Relaxed structures: amorphous Sn50Ga36Zn14 oxide

A learned potential made each cell by melting and quenching, and DFT then relaxed it at 0 K.

A cell of the glass, with its volume free (Ga14O64Sn19Zn5), relaxed in r2SCAN+rVV10:
102
Lattice="10.7955 0 0 0 10.7955 0 0 0 10.7955" pbc="T T T"
Zn 6.093 0.983 0.055
O 2.731 2.82 0.1
Zn 4.302 3.956 0.34
O 4.548 8.234 0.294
O 7.68 2.376 0.425
Ga 3.275 6.866 0.5
O 10.271 5.588 0.831
O 1.73 10.285 0.815
O 6.979 10.26 0.918
O 4.446 0.351 1.19
Ga 10.78 3.754 1.23
Zn 8.837 9.808 1.169
O 6.058 4.241 1.304
Sn 2.661 1.311 1.428
O 1.818 7.547 1.395
O 9.749 8.067 1.387
O 3.769 5.438 1.585
O 6.46 7.436 1.73
O 0.682 2.003 1.779
Sn 5.596 9.336 1.933
Sn 7.349 3.095 2.292
O 1.047 4.732 2.475
Sn 0.156 6.712 2.452
Sn 2.195 9.223 2.467
O 9.373 3.231 2.567
Zn 5.984 5.81 2.636
O 9.087 0.176 2.72
O 3.352 2.692 2.824
O 2.168 0.348 3.245
Ga 10.361 1.437 3.199
O 6.071 2.038 3.229
Sn 2.885 4.642 3.247
O 4.02 8.955 3.193
O 7.436 4.751 3.598
O 0.761 8.472 3.556
O 6.604 9.797 3.741
O 9.912 6.109 4.014
O 2.417 6.386 4.09
O 4.902 5.157 4.333
Ga 8.54 10.083 4.31
Ga 6.268 0.754 4.439
Sn 9.294 4.28 4.484
Sn 2.924 1.715 4.592
O 10.599 0.084 4.741
O 10.385 2.56 4.807
O 4.479 0.537 4.926
O 2.554 3.656 5.066
O 9.355 8.581 5.069
Ga 4.35 9.41 5.108
O 7.857 0.722 5.348
Ga 3.783 6.445 5.251
O 5.047 7.695 5.374
Ga 6.392 4.791 5.549
Sn 0.56 9.103 5.458
O 7.737 3.466 5.661
O 2.597 9.397 5.846
O 7.286 6.427 6.065
O 1.918 1.238 6.226
O 9.789 5.029 6.317
Sn 10.657 1.229 6.435
Sn 9.207 7.001 6.454
O 5.685 9.681 6.508
O 0.423 7.469 6.637
Zn 1.945 4.386 6.714
Ga 6.348 7.941 6.797
Ga 7.738 2.133 6.929
O 5.942 1.824 6.961
O 3.104 6.235 6.979
O 5.313 4.504 7.164
O 0.349 10.17 7.242
O 8.127 8.608 7.331
Ga 2.402 10.598 7.468
O 0.273 2.851 7.574
Ga 5.506 0.155 7.737
O 8.997 0.957 7.656
Ga 4.703 2.785 7.978
O 3.872 0.787 8.095
O 3.028 3.51 8.158
O 0.972 5.186 8.233
Sn 9.893 4.394 8.282
Ga 4.465 5.828 8.296
Sn 1.623 7.107 8.271
O 5.603 7.362 8.409
O 8.073 3.512 8.454
O 9.255 6.292 8.508
O 2.342 9.042 8.637
Sn 8.419 9.992 8.734
O 6.689 0.044 9.101
O 1.472 0.771 9.104
Sn 1.56 2.732 9.248
O 2.997 6.354 9.561
O 5.41 2.667 9.734
O 0.286 7.877 9.66
O 5.316 5.311 9.918
Sn 0.869 9.818 9.85
O 7.921 8.355 10.029
O 10.701 3.456 10.132
Sn 6.969 3.949 10.124
O 9.757 10.347 10.168
Sn 6.249 7.218 10.41
Sn 9.399 6.987 10.464
O 7.741 5.769 10.608

A cell of the glass, with its volume free (Ga14O65Sn19Zn6), relaxed in r2SCAN+rVV10:
104
Lattice="10.7815 0 0 0 10.7815 0 0 0 10.7815" pbc="T T T"
Sn 10.5 3.51 0.007
O 10.618 5.426 0.534
O 8.644 8.028 0.536
Sn 3.243 8.922 0.453
O 4.587 10.421 0.48
O 7.45 0.499 0.573
O 1.597 3.206 0.663
O 4.599 7.031 0.789
Sn 6.602 7.205 0.784
O 6.65 3.33 0.952
Ga 1.549 5.915 1.066
O 10.357 10.061 1.438
O 1.864 7.702 1.483
O 3.923 2.405 1.642
O 9.505 2.867 1.721
Zn 9.517 6.499 1.68
Ga 7.692 2.008 1.811
Sn 8.403 9.768 1.77
O 2.349 10.212 1.829
O 6.564 8.88 1.941
O 7.686 6.059 2.115
Ga 5.293 3.557 2.234
Zn 3.935 0.428 2.322
Ga 2.439 3.297 2.32
O 2.732 5.159 2.311
Sn 0.956 9.1 2.788
O 8.411 0.7 2.896
O 5.367 5.25 2.936
O 10.175 7.83 2.935
O 10.772 5.24 3.117
O 6.464 2.572 3.237
Ga 3.877 6.354 3.284
O 4.12 8.169 3.306
Sn 10.18 3.401 3.536
O 5.257 0.187 3.722
O 1.369 2.803 3.716
Sn 5.836 9.036 3.831
Sn 7.151 5.523 3.97
O 8.062 9.309 3.973
O 0.017 10.255 4.234
O 3.978 3.024 4.255
O 8.49 3.937 4.396
O 1.598 7.794 4.388
O 2.736 0.149 4.49
Ga 9.021 0.197 4.538
Sn 10.731 6.68 4.555
Ga 5.472 1.872 4.656
O 6.379 7.265 4.71
O 10.028 1.847 4.846
O 8.764 6.449 4.849
Sn 1.096 0.985 5.039
O 3.51 5.787 5.082
Sn 2.685 4.01 5.462
O 6.453 4.595 5.625
O 7.186 1.779 5.723
O 0.753 5.014 5.731
Sn 8.052 8.152 5.679
O 6.213 9.498 5.857
Zn 3.811 10.267 5.862
Zn 2.701 7.373 5.956
O 1.705 2.47 6.316
O 10.082 8.055 6.259
O 8.667 10.333 6.32
O 4.805 1.174 6.432
Sn 8.15 3.497 6.402
O 3.886 8.617 6.704
O 0.747 0.181 7.016
Sn 6.728 0.269 6.985
O 3.889 3.813 7.142
Ga 5.4 4.891 7.067
O 8.98 5.088 7.245
Ga 10.221 9.665 7.195
O 9.528 2.246 7.42
O 1.647 6.769 7.507
O 7.388 7.814 7.543
Sn 0.061 5.482 7.663
O 6.634 3.68 7.933
Ga 4.233 2.112 7.957
Sn 0.829 1.995 8.074
Sn 5.305 8.302 8.125
O 5.01 6.276 8.169
O 5.362 10.292 8.377
O 7.467 0.664 8.77
O 0.547 3.889 8.845
O 2.653 1.805 8.891
O 9.59 9.497 8.924
O 10.333 6.897 9.04
Ga 8.868 1.689 9.068
Ga 1.52 7.56 9.161
Sn 8.494 7.748 9.272
O 3.697 8.033 9.415
O 5.244 1.999 9.558
O 10.59 1.407 9.815
Sn 6.649 4.017 9.9
Ga 4.049 6.15 9.91
O 6.559 8.453 9.861
O 1.569 9.212 9.945
O 8.625 3.281 9.961
Ga 5.961 0.249 10.096
O 7.333 5.938 10.085
O 2.195 6.03 10.104
O 4.652 4.44 10.253
Zn 0.009 10.208 10.38
Zn 3.457 2.758 10.469

A cell of the glass, with its volume free (Ga12O62Sn19Zn6), relaxed in r2SCAN+rVV10:
99
Lattice="10.8498 0 0 0 10.8498 0 0 0 10.8498" pbc="T T T"
O 3.907 7.014 0.036
Ga 8.602 1.094 0.276
Sn 5.821 3.968 0.356
O 7.991 2.83 0.543
O 8.084 8.207 0.546
Sn 2.93 5.2 0.679
O 10.839 7.001 0.72
O 1.473 3.791 0.793
Sn 4.726 8.736 0.804
O 10.317 1.336 0.921
O 0.754 9.588 0.99
Sn 8.881 6.406 1.132
O 5.402 2.309 1.228
O 7.163 5.25 1.253
O 7.592 10.835 1.399
O 4.833 10.531 1.7
O 4.643 5.021 1.817
Sn 1.306 7.874 1.995
Ga 8.122 3.788 2.193
O 9.665 4.767 2.175
O 1.997 5.993 2.244
O 5.905 7.879 2.205
O 3.131 8.707 2.215
Ga 7.728 9.047 2.282
Sn 10.833 0.117 2.372
Sn 6.241 1.003 2.455
Zn 0.663 4.438 2.497
O 8.392 7.285 2.94
O 9.488 9.586 2.925
Sn 3.41 10.568 3.118
O 1.706 0.578 3.188
Sn 5.665 6.093 3.224
O 7.618 2.313 3.3
O 4.714 1.291 3.739
O 7.105 4.802 3.702
O 0.668 8.055 3.815
O 6.906 10.155 3.816
O 10.05 1.103 3.976
O 1.299 3.52 4.092
Ga 9.705 7.815 4.152
Zn 8.733 10.621 4.634
O 4.293 4.961 4.689
Ga 0 2.45 4.908
Sn 7.478 3.397 5.03
O 5.58 7.243 4.958
O 3.809 10.048 5.007
Ga 2.878 3.79 5.073
O 10.148 6.177 5.062
Zn 5.776 9.166 5.145
O 9.404 3.478 5.457
O 8.975 8.817 5.516
Ga 4.741 1.042 5.577
O 2.75 7.35 5.61
O 3.139 2.03 5.765
O 6.319 2.123 6.025
Ga 4.26 6.371 5.967
Sn 0.97 6.614 6.019
Zn 2.57 9.259 6.335
O 2.092 4.811 6.482
Zn 9.22 5.202 6.535
O 0.478 1.874 6.61
O 7.307 4.671 6.628
O 0.705 8.581 6.648
O 5.667 10.584 6.646
O 9.048 0.352 6.681
Ga 2.164 1.676 7.323
Sn 9.754 9.265 7.332
O 4.457 3.481 7.372
O 10.687 5.95 7.631
O 4.073 8.674 7.67
Sn 7.319 0.412 7.793
Sn 6.319 3.33 7.837
O 2.756 0.037 7.873
Ga 10.027 1.551 7.925
O 4.127 6.118 7.855
O 7.635 9.254 7.867
O 8.105 2.318 8.073
Sn 3.052 4.443 8.345
O 10.836 10.706 8.526
O 1.996 2.841 8.743
Sn 4.596 10.35 8.672
O 5.7 1.186 8.811
Sn 3.263 7.524 9.066
O 9.552 8.212 9.061
O 1.382 8.225 9.295
O 10.275 2.624 9.427
O 6.759 4.298 9.483
Sn 10.818 6.699 9.495
O 8.311 0.067 9.644
O 1.962 5.773 9.575
Zn 8.735 3.768 9.778
Ga 7.849 9.03 9.753
Sn 1.371 10.177 9.931
O 5.884 9.198 9.99
O 9.287 5.57 10.144
O 4.06 4.233 10.187
O 3.391 9.532 10.166
Ga 0.974 2.458 10.462
O 1.994 0.985 10.689
